Relaxed point defects in Sc2AsS (R-3m)

Each is one defect in a periodic cell, named by the atoms that it adds and removes. Nearby atoms may have rearranged, and its site needn't be the most stable one. Unless it was free, the lattice is the bulk crystal's, which may come from another functional.

One interstitial Si atom (As16S16Sc32Si), relaxed in r2SCAN with the lattice free:
65
Lattice="-7.5843 -4.3788 -6.2485 0 -8.7576 6.2484 -7.5843 4.3788 6.2485" pbc="T T T"
Sc -7.501 -4.33 -1.731
Si -9.469 -5.466 -0.419
As -9.469 -9.822 -0.023
As -5.693 -9.83 0.012
As -3.802 -6.554 0.012
As -13.241 -3.288 -0.023
As -5.696 -3.288 -0.023
As -11.36 -0.014 0.012
As -7.578 -0.014 0.012
As -7.514 -6.595 0.065
As -9.469 -3.209 0.065
Sc -3.788 -2.186 1.493
Sc -11.356 -8.784 1.602
Sc -7.582 -8.784 1.602
Sc -3.783 -8.749 1.574
Sc -13.285 -5.442 1.602
Sc -5.652 -5.442 1.602
Sc -11.398 -2.173 1.602
Sc -7.539 -2.173 1.602
Sc -9.469 1.1 1.574
Sc -9.469 -5.466 2.071
S -1.884 -1.087 2.886
S -11.36 -10.927 3.094
S -7.578 -10.927 3.094
S -13.262 -7.656 3.138
S -5.675 -7.656 3.138
S -15.143 -4.373 3.094
S -3.794 -4.373 3.094
S -13.252 -1.098 3.094
S -9.469 -1.086 3.138
S -5.685 -1.098 3.094
S -9.469 -7.71 3.211
S -11.412 -4.344 3.211
S -7.525 -4.344 3.211
Sc -1.884 -3.359 4.517
Sc -3.852 0.049 4.517
Sc -13.258 -9.846 4.674
Sc -9.469 -9.839 4.661
Sc -5.679 -9.846 4.674
Sc -15.157 -6.558 4.674
Sc -11.392 -6.576 4.733
Sc -7.546 -6.576 4.733
Sc -3.781 -6.558 4.674
Sc -13.256 -3.28 4.661
Sc -5.682 -3.28 4.661
Sc -9.469 -3.246 4.733
Sc -11.367 0.006 4.674
Sc -7.57 0.006 4.674
As -3.788 -8.746 6.209
As -9.469 1.094 6.209
As -9.469 -5.466 6.267
As -5.66 -5.451 6.261
As -7.551 -2.175 6.261
As -3.839 -2.216 6.314
Sc -1.884 -7.647 7.741
Sc -7.565 2.193 7.741
Sc -13.263 -7.657 7.797
Sc -5.674 -7.657 7.797
Sc -7.57 -4.37 7.822
Sc -9.469 -1.085 7.797
S -11.372 -6.565 9.362
S -7.566 -6.565 9.362
S -9.469 -3.269 9.362
Sc -9.469 -5.466 10.901
As -7.566 -4.367 12.457
